Relaxed structures from a DFT study of the aqueous equilibrium [Ti(OH)4(H2O)2] + HSO3⁻ + H⁺ ⇌ [Ti(SO3)(OH)2(H2O)2] + 2 H2O; ligand, in any protonation state: sulfite

They can include metastable forms and fragments. Learned potentials proposed many of the starting structures.

A dissolved species (6 H, 7 O, 1 S and 1 Ti atoms, singlet), relaxed in B3LYP-D4 in a continuum of water:
15
pbc="F F F"
Ti 0.152 -0.313 0.431
O -1.282 -1.638 0.22
S -1.467 -1.565 -1.382
O -0.262 -0.535 -1.543
O -1.033 -2.862 -1.935
O 1.624 -1.358 0.576
O -0.153 0.014 2.186
O -1.253 1.364 0.139
O 1.478 1.262 -0.12
H 2.143 -1.699 -0.171
H -0.913 0.42 2.633
H -1.278 1.802 -0.728
H -1.271 2.071 0.805
H 2.353 1.022 -0.467
H 1.162 2.016 -0.644

A dissolved species (8 H, 8 O, 1 S and 1 Ti atoms, singlet), relaxed in B3LYP-D4 in a continuum of water:
18
pbc="F F F"
Ti 0.486 -0.314 0.239
O -0.92 1.022 0.197
S -0.774 2.625 -0.084
O -0.18 2.643 -1.485
O 0.307 3.05 0.886
O 1.359 -1.91 0.136
O 1.672 0.772 1.017
O 1.021 0.352 -1.665
O -0.466 -0.982 2.009
O -1.117 -1.41 -0.869
H 1.087 -2.799 -0.14
H 1.355 1.721 1.099
H 0.689 -0.192 -2.399
H 0.618 1.277 -1.774
H -0.569 -1.939 2.142
H -1.315 -0.569 2.241
H -1.257 -2.354 -0.693
H -1.995 -0.994 -0.856

A dissolved species (8 H, 8 O, 1 S and 1 Ti atoms, singlet), relaxed in B3LYP-D4 in a continuum of water:
18
pbc="F F F"
Ti 0.993 0.304 -0.176
O -0.755 -0.513 -1.004
S -1.536 -1.816 -0.863
O -0.588 -2.924 -0.62
O -2.175 -1.629 0.711
O -0.312 0.241 1.667
O 1.771 0.581 -1.812
O 2.076 1.374 0.842
O -0.294 2.079 -0.5
O 1.565 -1.366 0.256
H -3.037 -1.174 0.652
H -1.052 -0.395 1.555
H -0.731 1.092 1.874
H 1.998 -0.152 -2.405
H 1.899 1.613 1.766
H 0.171 2.881 -0.79
H -1.016 1.942 -1.136
H 1.022 -2.138 -0.015

A dissolved species (4 H, 6 O, 1 S and 1 Ti atoms, singlet), relaxed in B3LYP-D4 in a continuum of water:
12
pbc="F F F"
Ti 0.152 -0.059 0.332
O -1.597 0.087 1.195
S -2.423 0.722 -0.042
O -1.1 0.751 -0.961
O -2.762 2.107 0.308
O 0.572 -1.72 0.841
O 1.162 1.148 1.19
O 1.263 -0.263 -1.435
H 0.84 -0.071 -2.29
H 0.245 -2.587 0.548
H 1.822 0.931 1.871
H 1.826 -1.046 -1.558

A dissolved species with 12 outer waters (30 H, 19 O, 1 S and 1 Ti atoms, singlet), relaxed in B3LYP-D4 in a continuum of water:
51
pbc="F F F"
Ti 0.623 -0.66 0.839
O -1.077 -1.751 1.17
S -1.796 -1.64 -0.243
O -0.685 -0.701 -0.866
O -1.661 -2.976 -0.899
O 1.673 -1.986 0.211
O 1.126 -0.628 2.537
O -0.621 1.143 1.36
O 1.712 0.752 -0.069
H 1.584 -2.515 -0.607
H 0.711 -0.322 3.406
H -1.051 1.555 0.57
H -1.343 0.884 1.984
H 2.208 0.532 -0.92
H 1.762 1.755 0.088
O 2.904 0.09 -2.298
H 2.161 -0.429 -2.711
H 3.05 0.847 -2.886
O 0.4 3.43 2.56
H -0.294 4.103 2.485
H -0.001 2.607 2.19
O -1.477 1.916 -1.11
H -2.416 2.007 -1.334
H -1.245 0.976 -1.295
O 1.934 3.315 0.225
H 1.354 3.642 -0.507
H 1.452 3.523 1.056
O -0.017 -5.097 -4.101
H 0.414 -4.767 -4.905
H -0.845 -4.563 -4.017
O -2.301 -0.092 3.099
H -2.09 -0.892 2.573
H -3.267 -0.051 3.158
O -0.059 0.099 4.757
H 0.175 1.038 4.959
H -0.961 0.121 4.374
O 0.764 -1.325 -3.152
H 0.945 -2.237 -2.838
H 0.156 -0.999 -2.452
O 0.866 -3.821 -1.799
H 0.7 -4.355 -2.61
H -0.032 -3.626 -1.451
O -2.275 -3.589 -3.576
H -2.262 -2.764 -4.086
H -2.109 -3.312 -2.649
O 0.741 2.685 5.193
H 0.142 3.207 5.748
H 0.621 3.04 4.279
O 0.288 3.888 -1.884
H -0.184 4.735 -1.875
H -0.396 3.208 -1.679

A dissolved species with 12 outer waters (30 H, 19 O, 1 S and 1 Ti atoms, singlet), relaxed in B3LYP-D4 in a continuum of water:
51
pbc="F F F"
Ti -1.334 -0.348 0.277
O -2.728 -1.55 -0.504
S -2.099 -1.796 -1.964
O -0.833 -0.897 -1.662
O -1.636 -3.207 -2.006
O -0.339 -1.611 1.101
O -2.305 0.275 1.669
O -2.184 1.333 -0.851
O 0.302 0.915 0.217
H 0.125 -2.318 0.574
H -3.034 0.915 1.677
H -2.304 2.169 -0.327
H -1.567 1.593 -1.569
H 1.212 0.506 0.344
H 0.344 1.479 -0.622
O -5.257 -0.32 -0.338
H -5.076 0.603 -0.572
H -4.381 -0.756 -0.395
O -0.201 2.902 2.164
H 0.555 3.508 2.201
H 0.078 2.184 1.556
O 0.152 2.212 -2.031
H 0.871 1.93 -2.646
H 0.118 3.195 -1.97
O 0.71 -3.55 -0.494
H -0.104 -3.586 -1.048
H 1.341 -3.025 -1.025
O -0.49 4.825 -1.507
H 0.156 5.396 -1.064
H -1.108 4.539 -0.794
O 3.319 -1.491 2.633
H 3.602 -0.908 3.353
H 2.48 -1.918 2.956
O 2.069 0.992 -3.557
H 2.102 0.15 -3.041
H 2.969 1.349 -3.517
O -2.142 3.698 0.447
H -2.903 4.13 0.863
H -1.494 3.507 1.173
O 2.709 -0.13 0.401
H 3.4 0.54 0.284
H 2.945 -0.624 1.236
O 1.236 -5.003 1.812
H 2.132 -5.369 1.779
H 1.105 -4.568 0.939
O 0.974 -2.677 3.324
H 1.092 -3.554 2.888
H 0.403 -2.192 2.689
O 1.88 -1.316 -1.987
H 0.908 -1.181 -1.918
H 2.234 -0.949 -1.147

A dissolved species with 12 outer waters (25 H, 15 O and 1 S atoms, charge -1, singlet), relaxed in B3LYP-D4 in a continuum of water:
41
pbc="F F F"
O 1.697 -0.226 -0.61
S 0.834 0.835 -1.244
O -0.586 0.298 -1.297
O 0.733 2.003 -0.094
H 0.099 1.774 0.674
O 0.579 3.208 3.702
H -0.041 2.706 3.118
H 0.335 4.139 3.591
O -0.626 -3.652 -1.368
H -0.943 -3.052 -2.082
H 0.341 -3.491 -1.368
O -0.263 -0.913 2.795
H 0.7 -0.808 2.605
H -0.642 -1.32 1.978
O -3.405 1.933 1.183
H -3.291 1.862 0.201
H -3.977 1.189 1.425
O -1.456 -1.69 0.455
H -1.181 -2.478 -0.067
H -1.167 -0.937 -0.109
O 2.023 -2.726 -1.635
H 2.878 -3.083 -1.354
H 1.957 -1.824 -1.236
O 2.374 -0.421 2.06
H 2.143 -0.419 1.103
H 2.547 0.531 2.235
O 2.691 2.388 2.067
H 2.209 2.362 1.219
H 2.023 2.745 2.698
O 1.348 -2.235 -4.262
H 1.855 -1.472 -4.579
H 1.707 -2.426 -3.363
O -1.195 -1.654 -3.266
H -1.015 -0.934 -2.624
H -0.331 -1.794 -3.717
O -2.906 1.722 -1.493
H -2.03 1.266 -1.481
H -2.737 2.583 -1.905
O -0.818 1.616 1.975
H -0.688 0.696 2.328
H -1.778 1.7 1.742

A dissolved species with 12 outer waters (25 H, 15 O and 1 S atoms, charge -1, singlet), relaxed in B3LYP-D4 in a continuum of water:
41
pbc="F F F"
O -0.821 1.44 -2.053
S 0.267 0.459 -2.074
O -0.072 -0.78 -2.763
O 0.847 0.237 -0.739
H 1.255 1.034 -2.796
O -0.062 4.034 1.388
H -0.788 3.496 1.775
H -0.287 4.115 0.432
O 0.032 0.392 3.049
H -0.136 -0.39 2.476
H 0.714 0.903 2.548
O -3.061 -1.256 0.574
H -3.624 -1.318 1.36
H -3.062 -0.292 0.332
O 3.796 -3.052 -2.048
H 3.552 -2.443 -1.317
H 3.095 -3.741 -2.027
O 1.714 -4.931 -1.938
H 1.836 -5.546 -1.199
H 0.969 -4.34 -1.66
O 1.707 1.906 1.413
H 1.469 1.416 0.602
H 1.138 2.714 1.387
O -0.571 4.161 -1.337
H -1.418 4.575 -1.565
H -0.667 3.225 -1.614
O -1.896 2.192 2.402
H -2.536 2.326 3.117
H -1.261 1.496 2.722
O 3.05 -1.337 0.054
H 2.292 -0.801 -0.255
H 2.686 -1.881 0.769
O -2.89 1.389 -0.055
H -2.158 1.444 -0.7
H -2.521 1.723 0.797
O -0.318 -3.23 -1.291
H -0.303 -2.855 -0.385
H -0.241 -2.439 -1.862
O -0.388 -1.605 1.072
H 0.02 -0.952 0.468
H -1.362 -1.489 0.938

A dissolved species (8 H, 8 O, 1 S and 1 Ti atoms, singlet), relaxed in B3LYP-D4 in a continuum of water:
18
pbc="F F F"
Ti -0.121 0.124 0.689
O -2.668 -0.929 -1.502
S -1.307 -1.081 -2.087
O -0.374 -0.086 -1.342
O -0.747 -2.513 -1.519
O 0.116 -1.737 0.876
O 1.993 0.159 -0.031
O 0.527 0.802 2.248
O -1.911 0.127 0.965
O -0.074 2.199 -0.019
H -0.429 -2.391 -0.568
H 1.029 -2.051 0.98
H 2.55 0.883 0.295
H 2.082 0.168 -0.999
H 1.221 1.456 2.421
H -2.467 -0.214 0.227
H -0.029 2.3 -0.984
H 0.609 2.783 0.349

A dissolved species (4 H, 6 O, 1 S and 1 Ti atoms, singlet), relaxed in B3LYP-D4 in a continuum of water:
12
pbc="F F F"
Ti 0.44 -0.127 0.003
O -1.186 0.804 -0.581
S -0.482 2.081 -1.278
O 0.974 1.58 -0.798
O -0.831 3.269 -0.489
O -1.041 -1.386 0.797
O 1.274 -1.317 -1.044
O 1.334 -0.067 1.557
H -0.772 -2.236 1.187
H -1.845 -1.552 0.276
H 1.033 -1.516 -1.966
H 1.102 0.467 2.337

A dissolved species with 12 outer waters (30 H, 19 O, 1 S and 1 Ti atoms, singlet), relaxed in B3LYP-D4 in a continuum of water:
51
pbc="F F F"
Ti -1.193 0.833 0.709
O 0.797 0.445 -0.001
S 0.988 1.807 -0.772
O -0.418 2.402 -0.321
O 2.034 2.589 -0.048
O -1.182 -1.133 1.379
O -2.889 1.38 0.687
O -0.723 1.323 2.362
O -1.608 -0.099 -1.209
H -0.285 -1.352 1.76
H -1.388 -1.876 0.749
H -3.508 1.577 -0.08
H 0.053 1.076 2.948
H -1.011 -0.8 -1.526
H -2.498 -0.262 -1.62
O -4.13 -3.037 -1.195
H -4.336 -3.786 -1.774
H -3.19 -3.167 -0.926
O 1.37 0.658 3.864
H 2.026 1.277 3.447
H 1.543 -0.206 3.442
O -3.969 -0.626 -2.385
H -3.858 -0.751 -3.34
H -4.121 -1.535 -2.007
O -1.517 -3.203 -0.311
H -1.255 -4.036 0.111
H -0.753 -2.937 -0.869
O 4.75 2.477 -0.691
H 3.776 2.506 -0.553
H 4.885 1.816 -1.387
O 2.962 2.443 2.6
H 3.889 2.163 2.421
H 2.554 2.499 1.709
O 1.89 -3.644 0.405
H 2.817 -3.822 0.187
H 1.539 -3.133 -0.359
O -4.391 1.956 -1.418
H -4.371 1.072 -1.844
H -3.663 2.467 -1.848
O 1.414 -1.453 2
H 1.543 -0.759 1.323
H 1.678 -2.291 1.547
O -2.178 3.374 -2.27
H -1.823 3.115 -3.134
H -1.522 3.039 -1.617
O 5.552 1.736 1.836
H 5.349 1.933 0.888
H 5.702 0.779 1.868
O 0.677 -1.913 -1.45
H 0.899 -1.082 -0.967
H 1.095 -1.841 -2.322

A dissolved species with 12 outer waters (30 H, 19 O, 1 S and 1 Ti atoms, singlet), relaxed in B3LYP-D4 in a continuum of water:
51
pbc="F F F"
Ti 0.929 1.163 0.391
O 2.597 0.269 -0.369
S 3.029 1.42 -1.389
O 1.858 2.385 -0.921
O 4.306 1.982 -0.875
O 0.356 -0.536 1.338
O -0.574 2.231 0.386
O 1.71 1.756 1.915
O -0.015 0.154 -1.279
H 0.195 -0.554 2.345
H -0.209 -1.246 0.926
H -0.965 2.571 -0.435
H 2.702 1.806 2.028
H 0.345 -0.742 -1.519
H -0.99 -0.002 -1.133
O -0.643 0.64 -4.047
H -0.323 0.701 -3.124
H -0.402 -0.283 -4.302
O -2.622 -0.408 -0.91
H -3.006 -0.114 -1.773
H -2.938 0.203 -0.207
O -0.016 -2.029 -4.471
H 0.75 -2.214 -5.034
H 0.281 -2.241 -3.554
O -2.951 1.188 1.32
H -2.084 1.616 1.119
H -3.588 1.914 1.407
O -1.191 -2.425 0.204
H -1.658 -3.055 0.773
H -1.878 -1.851 -0.21
O 0.69 -2.399 -1.837
H 1.595 -2.521 -1.456
H 0.06 -2.686 -1.142
O -3.313 0.462 -3.4
H -3.734 -0.195 -3.975
H -2.377 0.527 -3.721
O -0.198 -0.583 3.862
H -0.002 0.339 4.159
H -1.184 -0.622 3.784
O 0.527 2.035 4.361
H 0.944 2.043 3.465
H -0.214 2.656 4.3
O 3.201 -2.369 -0.766
H 3.3 -2.813 0.089
H 3.071 -1.415 -0.549
O 4.377 2.011 1.924
H 4.467 2.001 0.942
H 4.85 1.221 2.227
O -2.907 -0.591 3.417
H -2.951 0.038 2.657
H -3.208 -1.44 3.06

A dissolved species with 12 outer waters (32 H, 20 O, 1 S and 1 Ti atoms, singlet), relaxed in B3LYP-D4 in a continuum of water:
54
pbc="F F F"
Ti -0.933 -0.705 0.881
O -2.979 -3.612 -1.254
S -1.639 -3.029 -1.531
O -1.572 -1.638 -0.885
O -0.612 -3.89 -0.552
O -0.089 -2.284 1.432
O 0.881 -0.357 -0.374
O -0.258 0.499 2.042
O -2.583 -0.915 1.611
O -1.59 1.061 -0.32
H -0.408 -3.361 0.294
H 0.891 -2.262 1.497
H 0.988 0.616 -0.55
H 0.944 -0.798 -1.261
H -0.464 1.457 2.262
H -3.297 -1.539 1.3
H -2.018 0.787 -1.147
H -0.803 1.616 -0.584
O 1.416 -1.535 -2.733
H 0.755 -1.65 -3.433
H 1.677 -2.45 -2.448
O -4.467 -2.647 0.82
H -3.993 -3.035 0.045
H -5.244 -2.204 0.447
O 2.063 2.748 -3.11
H 2.539 1.883 -3.21
H 1.49 2.813 -3.889
O 2.414 0.828 2.652
H 2.854 0.074 2.215
H 1.458 0.635 2.505
O 1.941 3.248 1.443
H 2.289 2.42 1.86
H 2.664 3.893 1.468
O 2.702 -1.647 1.21
H 3.361 -2.185 0.746
H 2.225 -1.144 0.509
O -0.598 3.059 2.619
H -1.346 3.314 2.037
H 0.224 3.365 2.18
O 1.965 -3.992 -1.716
H 1.103 -4.073 -1.253
H 2.618 -3.89 -1.006
O 0.724 2.282 -0.801
H 1.202 2.732 -0.063
H 1.18 2.52 -1.649
O 3.363 0.352 -3.168
H 2.7 -0.373 -3.073
H 3.852 0.148 -3.979
O -2.884 3.112 1.073
H -3.338 3.766 0.521
H -2.549 2.422 0.46
O -3.821 1.192 2.962
H -3.385 0.428 2.523
H -3.61 1.943 2.372

A dissolved species with 12 outer waters (32 H, 20 O, 1 S and 1 Ti atoms, singlet), relaxed in B3LYP-D4 in a continuum of water:
54
pbc="F F F"
Ti -0.082 -0.977 0.385
O -2.988 -2.567 -0.905
S -2.048 -2.18 -1.992
O -1.171 -1.028 -1.449
O -0.938 -3.4 -2.061
O 0.329 -2.78 0.107
O 1.631 -0.584 -0.907
O 0.96 -0.627 1.826
O -1.708 -1.166 1.251
O -0.351 1.113 0.026
H -0.356 -3.323 -1.226
H 1.284 -3.03 0.211
H 2.206 0.157 -0.596
H 1.473 -0.429 -1.873
H 1.944 -0.734 1.889
H -2.4 -1.631 0.739
H -0.328 1.419 -0.918
H 0.235 1.736 0.525
O 1.217 -0.159 -3.555
H 0.984 -1.062 -3.899
H 2.022 0.102 -4.028
O 0.584 -2.684 -4.336
H 0.137 -3.064 -3.55
H 1.378 -3.225 -4.463
O -4.621 0.587 4.329
H -3.878 0.785 3.707
H -4.496 1.205 5.064
O 2.973 -3.328 0.536
H 3.301 -2.481 0.914
H 3.468 -3.44 -0.29
O -3.372 2.764 0.535
H -2.789 3.536 0.476
H -3.212 2.261 -0.303
O 0.056 1.395 3.507
H -0.896 1.4 3.247
H 0.402 0.599 3.042
O 1.241 2.748 1.5
H 0.839 2.41 2.346
H 1.069 3.701 1.47
O -2.563 1.09 2.579
H -2.838 1.714 1.864
H -2.313 0.261 2.103
O -0.314 1.921 -2.577
H 0.195 1.208 -3.031
H 0.161 2.744 -2.764
O -2.941 1.293 -1.762
H -2.207 1.736 -2.234
H -2.494 0.488 -1.439
O 3.651 -0.88 1.706
H 4.214 -0.773 2.488
H 3.718 -0.039 1.194
O 3.214 1.349 0.202
H 2.597 1.951 0.683
H 3.82 1.917 -0.297
